Relaxed structures from a DFT study of B at the Σ3 (111)[1-10] symmetric tilt grain boundary in bcc Mo

They can include metastable forms and reference structures, such as a clean host or a free molecule. Learned potentials proposed many of the starting structures, and made any amorphous part.

A bicrystal and its third vector (BMo120), relaxed in r2SCAN:
121
Lattice="8.9117 0 0.0014 4.4559 7.7178 0.0005 0.0043 -0.0006 27.94" pbc="T T T"
Mo 3.343 1.929 0.006
Mo 7.798 1.929 0.006
Mo 5.571 5.787 0.006
Mo 10.027 5.788 0.006
Mo 1.119 0.643 1.227
Mo 5.575 0.643 1.227
Mo 3.347 4.502 1.227
Mo 7.804 4.503 1.227
Mo 5.575 3.216 1.931
Mo 10.031 3.215 1.93
Mo 7.802 7.076 1.93
Mo 12.26 7.076 1.93
Mo 3.349 1.93 2.867
Mo 7.802 1.93 2.867
Mo 5.575 5.787 2.867
Mo 10.031 5.789 2.867
Mo 1.119 0.643 3.796
Mo 5.575 0.644 3.798
Mo 3.348 4.502 3.798
Mo 7.803 4.502 3.798
Mo 5.576 3.216 4.689
Mo 10.031 3.218 4.685
Mo 7.805 7.074 4.685
Mo 12.258 7.074 4.685
Mo 3.349 1.931 5.587
Mo 7.802 1.931 5.587
Mo 5.576 5.786 5.587
Mo 10.031 5.789 5.585
Mo 1.12 0.644 6.51
Mo 5.575 0.642 6.518
Mo 3.346 4.503 6.518
Mo 7.805 4.503 6.518
Mo 5.575 3.216 7.429
Mo 10.031 3.223 7.421
Mo 7.809 7.072 7.421
Mo 12.253 7.072 7.421
Mo 3.35 1.931 8.344
Mo 7.801 1.931 8.344
Mo 5.575 5.786 8.344
Mo 10.031 5.789 8.356
Mo 1.12 0.644 9.187
Mo 5.575 0.64 9.258
Mo 3.344 4.504 9.258
Mo 7.807 4.504 9.258
Mo 10.031 3.228 10.14
Mo 7.813 7.069 10.14
Mo 12.249 7.069 10.14
Mo 5.576 3.216 10.151
Mo 3.367 1.941 11.059
Mo 7.784 1.941 11.06
Mo 5.575 5.767 11.059
Mo 10.031 5.789 11.119
Mo 1.119 0.643 11.845
Mo 5.575 0.649 12.038
Mo 3.352 4.5 12.037
Mo 7.799 4.5 12.038
Mo 5.576 3.216 12.745
Mo 10.031 3.2 12.743
Mo 7.788 7.084 12.743
Mo 12.273 7.083 12.743
B 1.132 0.64 13.976
Mo 3.299 1.901 13.976
Mo 7.854 1.899 13.976
Mo 5.574 5.845 13.975
Mo 10.03 5.788 13.976
Mo 5.575 3.213 15.206
Mo 10.031 3.197 15.209
Mo 7.788 7.081 15.209
Mo 12.273 7.08 15.209
Mo 5.575 0.646 15.914
Mo 3.351 4.497 15.914
Mo 7.799 4.497 15.913
Mo 1.119 0.641 16.106
Mo 10.03 5.786 16.832
Mo 3.366 1.938 16.892
Mo 7.784 1.938 16.892
Mo 5.575 5.764 16.892
Mo 5.575 3.214 17.8
Mo 10.031 3.225 17.811
Mo 7.813 7.066 17.811
Mo 12.248 7.067 17.811
Mo 5.575 0.637 18.694
Mo 3.344 4.502 18.694
Mo 7.806 4.502 18.694
Mo 1.119 0.641 18.765
Mo 3.349 1.928 19.607
Mo 7.801 1.928 19.607
Mo 5.575 5.784 19.607
Mo 10.031 5.786 19.596
Mo 5.575 3.213 20.523
Mo 10.031 3.22 20.53
Mo 7.809 7.069 20.53
Mo 12.253 7.069 20.53
Mo 1.119 0.641 21.441
Mo 5.575 0.64 21.434
Mo 3.346 4.5 21.434
Mo 7.804 4.501 21.434
Mo 3.349 1.928 22.365
Mo 7.801 1.928 22.365
Mo 5.575 5.784 22.365
Mo 10.031 5.786 22.366
Mo 5.575 3.214 23.263
Mo 10.031 3.215 23.266
Mo 7.804 7.072 23.266
Mo 12.257 7.072 23.266
Mo 1.119 0.641 24.155
Mo 5.575 0.641 24.154
Mo 3.347 4.5 24.154
Mo 7.802 4.5 24.154
Mo 3.348 1.928 25.084
Mo 7.801 1.928 25.084
Mo 5.575 5.785 25.084
Mo 10.031 5.786 25.085
Mo 5.575 3.214 26.02
Mo 10.031 3.212 26.021
Mo 7.802 7.073 26.021
Mo 12.26 7.073 26.021
Mo 1.119 0.641 26.725
Mo 5.575 0.64 26.725
Mo 3.346 4.5 26.725
Mo 7.803 4.5 26.725

A bicrystal and its third vector (Mo120), relaxed in r2SCAN:
120
Lattice="8.9117 0 0 4.4559 7.7178 0 0 0 27.8164" pbc="T T T"
Mo 3.344 1.931 0.005
Mo 7.8 1.931 0.005
Mo 5.572 5.79 0.005
Mo 10.028 5.79 0.005
Mo 1.056 0.776 1.218
Mo 5.512 0.776 1.218
Mo 3.284 4.635 1.218
Mo 7.74 4.635 1.218
Mo 5.515 3.34 1.912
Mo 9.971 3.34 1.912
Mo 7.743 7.199 1.912
Mo 12.199 7.199 1.912
Mo 3.284 2.064 2.861
Mo 7.739 2.064 2.861
Mo 5.511 5.923 2.861
Mo 9.967 5.923 2.861
Mo 1.059 0.772 3.789
Mo 5.515 0.772 3.789
Mo 3.287 4.63 3.789
Mo 7.743 4.63 3.789
Mo 5.511 3.352 4.683
Mo 9.967 3.352 4.683
Mo 7.739 7.211 4.683
Mo 12.195 7.211 4.683
Mo 3.283 2.065 5.58
Mo 7.739 2.065 5.58
Mo 5.511 5.924 5.58
Mo 9.967 5.924 5.58
Mo 1.055 0.777 6.507
Mo 5.511 0.777 6.507
Mo 3.283 4.636 6.507
Mo 7.739 4.636 6.507
Mo 5.511 3.35 7.412
Mo 9.967 3.35 7.412
Mo 7.739 7.208 7.412
Mo 12.195 7.208 7.412
Mo 3.282 2.065 8.339
Mo 7.738 2.065 8.339
Mo 5.51 5.924 8.339
Mo 9.966 5.924 8.339
Mo 1.054 0.779 9.237
Mo 5.51 0.779 9.237
Mo 3.282 4.638 9.237
Mo 7.738 4.638 9.237
Mo 5.513 3.342 10.13
Mo 9.969 3.342 10.13
Mo 7.741 7.201 10.13
Mo 12.197 7.201 10.13
Mo 3.282 2.064 11.059
Mo 7.738 2.064 11.059
Mo 5.51 5.922 11.059
Mo 9.966 5.922 11.059
Mo 1.06 0.768 12.007
Mo 5.516 0.768 12.007
Mo 3.288 4.627 12.007
Mo 7.743 4.627 12.007
Mo 5.511 3.348 12.7
Mo 9.967 3.348 12.7
Mo 7.739 7.207 12.7
Mo 12.195 7.207 12.7
Mo 3.34 1.928 13.914
Mo 7.796 1.928 13.914
Mo 5.568 5.787 13.914
Mo 10.024 5.787 13.914
Mo 5.627 3.083 15.127
Mo 10.083 3.083 15.127
Mo 7.855 6.941 15.127
Mo 12.311 6.941 15.127
Mo 1.169 0.519 15.821
Mo 5.624 0.519 15.821
Mo 3.396 4.378 15.821
Mo 7.852 4.378 15.821
Mo 3.4 1.795 16.769
Mo 7.856 1.795 16.769
Mo 5.628 5.653 16.769
Mo 10.084 5.653 16.769
Mo 5.625 3.087 17.697
Mo 10.08 3.087 17.697
Mo 7.852 6.946 17.697
Mo 12.308 6.946 17.697
Mo 1.173 0.506 18.591
Mo 5.629 0.506 18.591
Mo 3.401 4.365 18.591
Mo 7.857 4.365 18.591
Mo 3.401 1.794 19.488
Mo 7.857 1.794 19.488
Mo 5.629 5.653 19.488
Mo 10.085 5.653 19.488
Mo 5.628 3.082 20.416
Mo 10.084 3.082 20.416
Mo 7.856 6.941 20.416
Mo 12.312 6.941 20.416
Mo 1.173 0.509 21.32
Mo 5.629 0.509 21.32
Mo 3.401 4.368 21.32
Mo 7.857 4.368 21.32
Mo 3.402 1.794 22.247
Mo 7.857 1.794 22.247
Mo 5.629 5.653 22.247
Mo 10.085 5.653 22.247
Mo 5.63 3.08 23.145
Mo 10.086 3.08 23.145
Mo 7.858 6.939 23.145
Mo 12.314 6.939 23.145
Mo 1.171 0.517 24.038
Mo 5.627 0.517 24.038
Mo 3.399 4.376 24.038
Mo 7.855 4.376 24.038
Mo 3.401 1.795 24.967
Mo 7.857 1.795 24.967
Mo 5.629 5.654 24.967
Mo 10.085 5.654 24.967
Mo 5.624 3.091 25.915
Mo 10.08 3.091 25.915
Mo 7.852 6.95 25.915
Mo 12.308 6.95 25.915
Mo 1.173 0.511 26.608
Mo 5.629 0.511 26.608
Mo 3.401 4.37 26.608
Mo 7.857 4.37 26.608

A bicrystal and its third vector (BMo60), relaxed in r2SCAN:
61
Lattice="4.4559 0 -0.001 0 7.7178 0.0019 -0.0064 0.007 27.9948" pbc="T T T"
Mo 3.342 1.922 0.006
Mo 1.114 5.779 0.007
Mo 1.108 0.644 1.227
Mo 3.336 4.502 1.227
Mo 1.108 3.214 1.933
Mo 3.336 7.077 1.929
Mo 3.336 1.931 2.868
Mo 1.108 5.788 2.867
Mo 1.108 0.643 3.794
Mo 3.336 4.504 3.795
Mo 1.108 3.22 4.686
Mo 3.336 7.075 4.684
Mo 3.336 1.932 5.584
Mo 1.108 5.789 5.586
Mo 1.108 0.646 6.513
Mo 3.336 4.503 6.516
Mo 1.108 3.221 7.425
Mo 3.336 7.073 7.424
Mo 3.336 1.932 8.339
Mo 1.108 5.791 8.346
Mo 1.108 0.644 9.212
Mo 3.336 4.506 9.26
Mo 1.108 3.23 10.142
Mo 3.336 7.065 10.137
Mo 3.336 1.951 11.054
Mo 1.108 5.772 11.095
Mo 1.108 0.645 11.9
Mo 3.336 4.503 12.054
Mo 1.108 3.228 12.755
Mo 3.336 7.057 12.757
B 1.109 1.114 14.003
Mo 3.336 1.851 14.003
Mo 1.108 5.853 14.005
Mo 1.108 3.228 15.254
Mo 3.336 7.056 15.251
Mo 3.336 4.503 15.953
Mo 1.108 0.645 16.107
Mo 1.108 5.772 16.914
Mo 3.336 1.95 16.952
Mo 1.108 3.229 17.866
Mo 3.336 7.064 17.872
Mo 3.336 4.505 18.747
Mo 1.108 0.643 18.795
Mo 3.336 1.931 19.668
Mo 1.108 5.79 19.663
Mo 1.108 3.22 20.584
Mo 3.336 7.071 20.585
Mo 1.108 0.645 21.494
Mo 3.336 4.502 21.491
Mo 3.336 1.931 22.423
Mo 1.108 5.788 22.422
Mo 1.108 3.218 23.323
Mo 3.336 7.074 23.325
Mo 1.108 0.643 24.212
Mo 3.336 4.503 24.212
Mo 3.336 1.93 25.14
Mo 1.108 5.787 25.141
Mo 1.107 3.214 26.076
Mo 3.335 7.077 26.08
Mo 1.108 0.643 26.78
Mo 3.336 4.502 26.78

A bicrystal and its third vector (Mo60), relaxed in r2SCAN:
60
Lattice="4.4559 0 0 0 7.7178 0 0 0 27.8157" pbc="T T T"
Mo 3.344 1.931 0.006
Mo 1.116 5.79 0.006
Mo 1.058 0.778 1.218
Mo 3.286 4.637 1.218
Mo 1.061 3.341 1.912
Mo 3.289 7.2 1.912
Mo 3.285 2.066 2.86
Mo 1.057 5.925 2.86
Mo 1.061 0.773 3.789
Mo 3.289 4.632 3.789
Mo 1.056 3.354 4.682
Mo 3.284 7.213 4.682
Mo 3.284 2.067 5.58
Mo 1.057 5.925 5.58
Mo 1.057 0.779 6.507
Mo 3.285 4.637 6.507
Mo 1.057 3.351 7.412
Mo 3.285 7.21 7.412
Mo 3.284 2.066 8.339
Mo 1.056 5.925 8.339
Mo 1.055 0.78 9.236
Mo 3.283 4.639 9.236
Mo 1.059 3.343 10.13
Mo 3.287 7.202 10.13
Mo 3.284 2.065 11.059
Mo 1.056 5.924 11.059
Mo 1.061 0.769 12.008
Mo 3.289 4.628 12.008
Mo 1.057 3.349 12.699
Mo 3.285 7.208 12.699
Mo 3.34 1.928 13.914
Mo 1.112 5.787 13.914
Mo 1.17 3.081 15.126
Mo 3.398 6.94 15.126
Mo 1.167 0.517 15.82
Mo 3.395 4.376 15.82
Mo 3.399 1.793 16.768
Mo 1.171 5.652 16.768
Mo 1.167 3.086 17.697
Mo 3.395 6.945 17.697
Mo 1.171 0.505 18.59
Mo 3.399 4.364 18.59
Mo 3.399 1.792 19.488
Mo 1.171 5.651 19.488
Mo 1.171 3.08 20.415
Mo 3.399 6.939 20.415
Mo 1.171 0.508 21.32
Mo 3.399 4.367 21.32
Mo 3.4 1.793 22.247
Mo 1.172 5.652 22.247
Mo 1.173 3.079 23.144
Mo 3.4 6.938 23.144
Mo 1.169 0.516 24.038
Mo 3.397 4.375 24.038
Mo 3.4 1.794 24.966
Mo 1.172 5.653 24.966
Mo 1.167 3.09 25.916
Mo 3.395 6.949 25.916
Mo 1.171 0.51 26.607
Mo 3.399 4.369 26.607

A bicrystal and its third vector (BMo30), relaxed in r2SCAN:
31
Lattice="4.4559 0 -0.0008 2.2279 3.8589 0.0002 -0.0051 0.0047 28.1595" pbc="T T T"
Mo 3.341 1.931 0.006
Mo 1.106 0.654 1.225
Mo 5.561 3.226 1.923
Mo 3.333 1.941 2.869
Mo 1.105 0.655 3.789
Mo 5.561 3.228 4.679
Mo 3.333 1.941 5.579
Mo 1.105 0.655 6.516
Mo 5.56 3.228 7.42
Mo 3.333 1.941 8.332
Mo 1.105 0.655 9.215
Mo 5.561 3.227 10.151
Mo 3.333 1.94 11.063
Mo 1.105 0.654 11.931
Mo 5.561 3.226 12.824
B 1.107 0.662 14.086
Mo 3.335 1.937 14.086
Mo 5.566 3.218 15.349
Mo 1.11 0.645 16.242
Mo 3.338 1.931 17.11
Mo 5.566 3.217 18.022
Mo 1.111 0.644 18.958
Mo 3.339 1.93 19.841
Mo 5.567 3.216 20.753
Mo 1.111 0.644 21.657
Mo 3.339 1.93 22.593
Mo 5.567 3.217 23.494
Mo 1.111 0.645 24.384
Mo 3.339 1.931 25.304
Mo 5.566 3.218 26.25
Mo 1.11 0.646 26.948

A bicrystal and its third vector (Mo30), relaxed in r2SCAN:
{"group": "P2_1", "cell": {"a": 4.456, "b": 27.816, "c": 4.456, "beta": 120.0}, "sites": [["Mo", "2a", 0.0006, 0.9998, 0.5004], ["Mo", "2a", 0.0046, 0.6024, 0.535], ["Mo", "2a", 0.0047, 0.7002, 0.5353], ["Mo", "2a", 0.0049, 0.7994, 0.5355], ["Mo", "2a", 0.005, 0.8972, 0.5353], ["Mo", "2a", 0.3283, 0.3317, 0.1309], ["Mo", "2a", 0.3286, 0.2335, 0.1317], ["Mo", "2a", 0.3288, 0.0435, 0.1321], ["Mo", "2a", 0.3289, 0.4313, 0.1341], ["Mo", "2a", 0.3292, 0.1358, 0.1337], ["Mo", "2a", 0.3378, 0.5683, 0.1993], ["Mo", "2a", 0.338, 0.6679, 0.2021], ["Mo", "2a", 0.3382, 0.7661, 0.2017], ["Mo", "2a", 0.3383, 0.9562, 0.2015], ["Mo", "2a", 0.3383, 0.8638, 0.2002]]}
